Relaxed structures from a DFT study of atomic N adsorbed on Ni(111)

They can include metastable forms and reference structures, such as a clean host or a free molecule. Learned potentials proposed many of the starting structures, and made any amorphous part.

A slab (NNi64, net moment 37.8 μB), relaxed in rev-vdW-DF2 with the first 32 atoms held:
65
Lattice="9.8909 0 0 -4.9455 8.5658 0 0 0 20" pbc="T T F"
Ni 0 0 6
Ni 2.473 0 6
Ni 4.946 0 6
Ni 7.418 0 6
Ni -1.236 2.141 6
Ni 1.236 2.141 6
Ni 3.709 2.141 6
Ni 6.182 2.141 6
Ni -2.473 4.283 6
Ni 0 4.283 6
Ni 2.473 4.283 6
Ni 4.946 4.283 6
Ni -3.709 6.424 6
Ni -1.236 6.424 6
Ni 1.236 6.424 6
Ni 3.709 6.424 6
Ni 0 1.428 8.019
Ni 2.473 1.428 8.019
Ni 4.946 1.428 8.019
Ni 7.418 1.428 8.019
Ni -1.236 3.569 8.019
Ni 1.236 3.569 8.019
Ni 3.709 3.569 8.019
Ni 6.182 3.569 8.019
Ni -2.473 5.71 8.019
Ni 0 5.71 8.019
Ni 2.473 5.71 8.019
Ni 4.946 5.71 8.019
Ni -3.709 7.852 8.019
Ni -1.236 7.852 8.019
Ni 1.236 7.852 8.019
Ni 3.709 7.852 8.019
Ni 1.241 0.712 10.022
Ni 3.714 0.711 10.029
Ni 6.186 0.706 10.031
Ni 8.659 0.71 10.029
Ni 0.007 2.859 10.043
Ni 2.476 2.859 10.043
Ni 4.948 2.852 10.031
Ni 7.425 2.853 10.031
Ni -1.225 4.993 10.043
Ni 1.241 4.994 10.007
Ni 3.707 4.991 10.043
Ni 6.186 4.992 10.029
Ni -2.468 7.135 10.022
Ni 0.008 7.128 10.042
Ni 2.473 7.129 10.043
Ni 4.95 7.134 10.022
Ni 4.948 0.009 12.029
Ni 7.431 0.01 12.031
Ni 1.246 2.089 12.018
Ni 3.729 2.127 12.03
Ni 6.19 2.136 12.029
Ni 8.652 2.126 12.031
Ni 4.968 4.272 12.029
Ni 7.412 4.276 12.029
Ni -3.702 6.421 12.022
Ni -1.271 6.445 12.019
Ni 3.76 6.443 12.017
Ni -4.938 8.562 12.023
Ni -2.466 8.562 12.022
Ni -0.036 4.251 12.122
Ni 2.523 4.254 12.125
Ni 1.246 6.471 12.121
N 1.24 4.995 13.054

A slab (NNi64, net moment 37.9 μB), relaxed in rev-vdW-DF2 with the first 32 atoms held:
65
Lattice="9.8909 0 0 -4.9455 8.5658 0 0 0 20" pbc="T T F"
Ni 0 0 6
Ni 2.473 0 6
Ni 4.946 0 6
Ni 7.418 0 6
Ni -1.236 2.141 6
Ni 1.236 2.141 6
Ni 3.709 2.141 6
Ni 6.182 2.141 6
Ni -2.473 4.283 6
Ni 0 4.283 6
Ni 2.473 4.283 6
Ni 4.946 4.283 6
Ni -3.709 6.424 6
Ni -1.236 6.424 6
Ni 1.236 6.424 6
Ni 3.709 6.424 6
Ni 0 1.428 8.019
Ni 2.473 1.428 8.019
Ni 4.946 1.428 8.019
Ni 7.418 1.428 8.019
Ni -1.236 3.569 8.019
Ni 1.236 3.569 8.019
Ni 3.709 3.569 8.019
Ni 6.182 3.569 8.019
Ni -2.473 5.71 8.019
Ni 0 5.71 8.019
Ni 2.473 5.71 8.019
Ni 4.946 5.71 8.019
Ni -3.709 7.852 8.019
Ni -1.236 7.852 8.019
Ni 1.236 7.852 8.019
Ni 3.709 7.852 8.019
Ni 1.24 0.709 10.037
Ni 3.706 0.707 10.042
Ni 6.186 0.713 10.026
Ni 8.667 0.707 10.045
Ni 0.002 2.849 10.027
Ni 2.48 2.849 10.028
Ni 4.95 2.853 10.027
Ni 7.421 2.852 10.026
Ni -1.236 4.993 10.027
Ni 1.242 4.994 10.03
Ni 3.718 4.994 10.028
Ni 6.187 5.003 10.042
Ni -2.469 7.136 10.036
Ni 0.003 7.139 10.027
Ni 2.479 7.14 10.027
Ni 4.952 7.138 10.037
Ni 7.415 0 12.023
Ni -1.238 2.144 12.023
Ni 3.72 2.143 12.025
Ni 6.186 2.139 12.027
Ni 1.24 2.19 12.017
Ni -2.463 4.273 12.024
Ni 0.007 4.279 12.026
Ni 2.48 4.279 12.029
Ni 4.95 4.272 12.025
Ni -1.184 6.394 12.018
Ni 1.243 6.421 12.026
Ni 3.669 6.396 12.017
Ni 0.014 8.562 12.024
Ni 2.51 0.017 12.141
Ni 9.869 0.013 12.144
Ni 6.186 6.384 12.14
N -3.695 7.843 13.101
